Relaxed structures: R-3c RhF3(01-12) on Pmc21 AlInN2(010) [wurtzite (10-10)]

2 cells of RhF3(01-12) on 3 of AlInN2(010), with [01-1-1] along [001]; the film is strained by +2.0% and +1.1% in the plane and +0.4% along its normal. The learned potential PET-MAD placed the film on the substrate, for up to three pairs of terminations. DFT then relaxed up to 6 Å on each side of the interface, with the rest of the substrate held and the rest of the film rigid, and the same atoms of each slab alone.

The interface (24 Al, 84 F, 24 In, 48 N and 28 Rh atoms), relaxed in r2SCAN+rVV10:
208
Lattice="0 5.3682 0 -9.8641 0 0 0 0 60.48" pbc="T T F"
N -6.577 3.134 6.838
N -3.288 3.134 6.838
N 0 3.134 6.838
In -6.578 5.17 6.996
In -3.29 5.17 6.996
In -0.002 5.17 6.996
Al -8.22 2.661 7.621
Al -4.932 2.661 7.621
Al -1.644 2.661 7.621
N -8.222 0.783 7.86
N -4.934 0.783 7.86
N -1.646 0.783 7.86
N -8.221 3.475 9.386
N -4.933 3.475 9.386
N -1.645 3.475 9.386
Al -8.22 5.346 9.601
Al -4.932 5.346 9.601
Al -1.644 5.346 9.601
N -6.577 0.509 10.416
N -3.289 0.509 10.416
N -0.001 0.509 10.416
In -6.577 2.694 10.48
In -3.289 2.694 10.48
In -0.001 2.694 10.48
In -6.576 5.364 12.511
In -3.288 5.364 12.511
In 0 5.364 12.511
N -6.576 3.183 12.591
N -3.288 3.183 12.591
N 0 3.183 12.591
Al -8.22 2.673 13.454
Al -4.932 2.673 13.454
Al -1.644 2.673 13.454
N -8.22 0.796 13.607
N -4.932 0.796 13.607
N -1.644 0.796 13.607
N -8.22 3.481 15.15
N -4.932 3.481 15.15
N -1.644 3.481 15.15
Al -8.22 5.357 15.303
Al -4.932 5.357 15.303
Al -1.644 5.357 15.303
N -6.576 0.499 16.166
N -3.288 0.499 16.166
N 0 0.499 16.166
In -6.576 2.68 16.246
In -3.288 2.68 16.246
In 0 2.68 16.246
In -6.576 5.364 18.273
In -3.288 5.364 18.273
In 0 5.364 18.273
N -6.576 3.183 18.353
N -3.288 3.183 18.353
N 0 3.183 18.353
Al -8.22 2.673 19.216
Al -4.932 2.673 19.216
Al -1.644 2.673 19.216
N -8.22 0.796 19.369
N -4.932 0.796 19.369
N -1.644 0.796 19.369
N -8.22 3.481 20.913
N -4.932 3.481 20.913
N -1.644 3.481 20.913
Al -8.22 5.357 21.065
Al -4.932 5.357 21.065
Al -1.644 5.357 21.065
N -6.576 0.499 21.929
N -3.288 0.499 21.929
N 0 0.499 21.929
In -6.576 2.68 22.008
In -3.288 2.68 22.008
In 0 2.68 22.008
In -9.817 0.025 24.078
In -6.637 0.018 24.071
In -3.292 0.028 24.073
N -9.827 3.205 24.112
N -6.626 3.207 24.068
N -3.295 3.201 24.078
Al -4.978 2.692 24.868
Al -1.639 2.694 24.888
Al -8.196 2.708 25
N -4.993 0.829 25.099
N -1.597 0.823 25.131
N -8.225 0.835 25.355
N -4.996 3.536 26.493
N -1.645 3.516 26.574
N -8.186 3.531 26.717
Al -4.916 0.003 26.849
Al -1.681 5.358 26.897
Al -8.242 5.367 27.133
In -0.036 2.516 27.442
In -3.311 2.563 27.415
N -3.31 0.515 27.508
In -6.51 2.683 27.692
N -0.133 0.502 27.962
N -6.447 0.564 27.956
F -4.636 3.394 28.94
F -9.717 3.567 29.179
F -7.096 4.068 29.73
F -2.633 1.633 29.843
F -2.123 4.24 29.813
F -7.931 1.481 29.879
Rh -6.237 0.455 30.169
Rh -1.033 0.489 30.334
Rh -3.664 3.205 30.592
Rh -8.614 3.166 30.686
F -5.325 2.111 30.931
F -4.596 4.913 30.916
F -0.292 2.121 31.234
F -9.353 4.904 31.198
F -6.759 0.23 32.184
F -1.855 0.276 32.188
F -7.535 2.891 32.293
F -2.663 2.994 32.268
F -4.339 1.03 33.407
F -5.099 3.71 33.4
F -0.186 3.69 33.45
F -9.241 0.998 33.472
Rh -5.965 0.036 33.986
Rh -1.034 0.036 33.999
Rh -8.412 2.711 34.042
Rh -3.49 2.72 34.026
F -6.808 1.734 34.61
F -1.876 1.734 34.61
F -7.584 4.416 34.602
F -2.652 4.416 34.602
F -9.241 2.491 35.797
F -4.309 2.491 35.797
F -5.151 5.17 35.796
F -0.218 5.17 35.796
F -7.58 0.562 36.986
F -2.648 0.562 36.986
F -6.809 3.242 36.989
F -1.877 3.242 36.989
Rh -8.43 2.262 37.585
Rh -3.498 2.262 37.585
Rh -5.962 4.943 37.584
Rh -1.03 4.943 37.584
F -5.118 1.276 38.177
F -0.186 1.276 38.177
F -9.274 3.963 38.185
F -4.342 3.963 38.185
F -7.617 2.031 39.371
F -2.684 2.031 39.371
F -6.775 4.72 39.372
F -1.843 4.72 39.372
F -9.275 0.103 40.565
F -4.343 0.103 40.565
F -5.114 2.791 40.562
F -0.182 2.791 40.562
Rh -8.428 1.804 41.159
Rh -3.495 1.804 41.159
Rh -5.964 4.491 41.16
Rh -1.032 4.491 41.16
F -6.808 0.823 41.76
F -1.876 0.823 41.76
F -7.584 3.505 41.752
F -2.652 3.505 41.752
F -9.241 1.58 42.947
F -4.309 1.58 42.947
F -5.151 4.26 42.946
F -0.218 4.26 42.946
F -6.809 2.332 44.14
F -1.877 2.332 44.14
F -7.58 5.02 44.137
F -2.648 5.02 44.137
Rh -8.43 1.352 44.735
Rh -3.498 1.352 44.735
Rh -5.962 4.032 44.734
Rh -1.03 4.032 44.734
F -5.118 0.366 45.327
F -0.186 0.366 45.327
F -9.274 3.052 45.336
F -4.342 3.052 45.336
F -7.617 1.121 46.522
F -2.684 1.121 46.522
F -6.775 3.809 46.522
F -1.843 3.809 46.522
F -5.114 1.881 47.712
F -0.182 1.881 47.712
F -9.275 4.561 47.715
F -4.343 4.561 47.715
Rh -8.436 0.89 48.307
Rh -3.504 0.89 48.307
Rh -5.966 3.576 48.313
Rh -1.034 3.576 48.313
F -7.593 2.592 48.895
F -2.661 2.592 48.895
F -6.812 5.277 48.9
F -1.88 5.277 48.9
F -9.234 0.668 50.091
F -4.302 0.668 50.091
F -5.116 3.339 50.092
F -0.184 3.339 50.092
F -6.732 1.427 51.311
F -1.8 1.427 51.311
F -7.511 4.11 51.31
F -2.579 4.11 51.31
Rh -8.342 0.44 51.898
Rh -3.41 0.44 51.898
Rh -5.867 3.135 51.89
Rh -0.935 3.135 51.89
F -9.202 2.123 52.533
F -4.27 2.123 52.533
F -5.004 4.808 52.509
F -0.072 4.808 52.509
F -7.593 0.214 53.599
F -2.661 0.214 53.599

The strained slab of R-3c RhF3(01-12) alone (84 F and 28 Rh atoms), relaxed in r2SCAN+rVV10:
112
Lattice="0 5.3682 0 -9.8641 0 0 0 0 38.4" pbc="T T F"
F -9.364 3.404 6.789
F -4.432 3.404 6.789
F -7.685 1.507 7.853
F -2.753 1.507 7.853
F -6.979 4.204 7.852
F -2.046 4.204 7.852
Rh -6.103 0.49 8.491
Rh -1.171 0.49 8.491
Rh -8.561 3.182 8.474
Rh -3.629 3.182 8.474
F -5.228 2.176 9.09
F -0.296 2.176 9.09
F -9.399 4.879 9.066
F -4.468 4.879 9.066
F -6.848 0.287 10.275
F -1.916 0.287 10.275
F -7.64 2.964 10.274
F -2.708 2.964 10.274
F -9.288 1.03 11.468
F -4.356 1.03 11.468
F -5.142 3.718 11.465
F -0.21 3.718 11.465
Rh -5.984 0.052 12.046
Rh -1.052 0.052 12.046
Rh -8.444 2.735 12.047
Rh -3.512 2.735 12.047
F -6.831 1.75 12.647
F -1.899 1.75 12.647
F -7.607 4.432 12.639
F -2.675 4.432 12.639
F -9.264 2.507 13.834
F -4.332 2.507 13.834
F -5.173 5.187 13.833
F -0.241 5.187 13.833
F -7.603 0.579 15.023
F -2.671 0.579 15.023
F -6.832 3.259 15.026
F -1.899 3.259 15.026
Rh -8.453 2.279 15.622
Rh -3.521 2.279 15.622
Rh -5.985 4.96 15.62
Rh -1.052 4.96 15.62
F -5.141 1.293 16.214
F -0.209 1.293 16.214
F -9.297 3.979 16.222
F -4.365 3.979 16.222
F -7.639 2.048 17.408
F -2.708 2.048 17.408
F -6.798 4.736 17.409
F -1.866 4.736 17.409
F -9.298 0.119 18.602
F -4.366 0.119 18.602
F -5.137 2.808 18.598
F -0.205 2.808 18.598
Rh -8.451 1.82 19.195
Rh -3.518 1.82 19.195
Rh -5.987 4.508 19.197
Rh -1.055 4.508 19.197
F -6.831 0.84 19.797
F -1.899 0.84 19.797
F -7.607 3.522 19.789
F -2.675 3.522 19.789
F -9.264 1.597 20.984
F -4.332 1.597 20.984
F -5.173 4.277 20.983
F -0.241 4.277 20.983
F -6.832 2.348 22.177
F -1.899 2.348 22.177
F -7.603 5.037 22.174
F -2.671 5.037 22.174
Rh -8.453 1.369 22.772
Rh -3.521 1.369 22.772
Rh -5.985 4.049 22.771
Rh -1.052 4.049 22.771
F -5.141 0.383 23.364
F -0.209 0.383 23.364
F -9.297 3.069 23.372
F -4.365 3.069 23.372
F -7.639 1.137 24.558
F -2.708 1.137 24.558
F -6.798 3.826 24.559
F -1.866 3.826 24.559
F -5.137 1.897 25.749
F -0.205 1.897 25.749
F -9.298 4.577 25.752
F -4.366 4.577 25.752
Rh -8.459 0.907 26.344
Rh -3.527 0.907 26.344
Rh -5.989 3.593 26.35
Rh -1.057 3.593 26.35
F -7.616 2.609 26.932
F -2.684 2.609 26.932
F -6.835 5.294 26.936
F -1.903 5.294 26.936
F -9.257 0.685 28.127
F -4.325 0.685 28.127
F -5.139 3.356 28.129
F -0.207 3.356 28.129
F -6.755 1.443 29.348
F -1.823 1.443 29.348
F -7.534 4.127 29.347
F -2.602 4.127 29.347
Rh -8.365 0.457 29.934
Rh -3.433 0.457 29.934
Rh -5.89 3.151 29.927
Rh -0.958 3.151 29.927
F -5.027 4.825 30.546
F -0.095 4.825 30.546
F -9.225 2.14 30.57
F -4.293 2.14 30.57
F -7.616 0.23 31.636
F -2.684 0.23 31.636
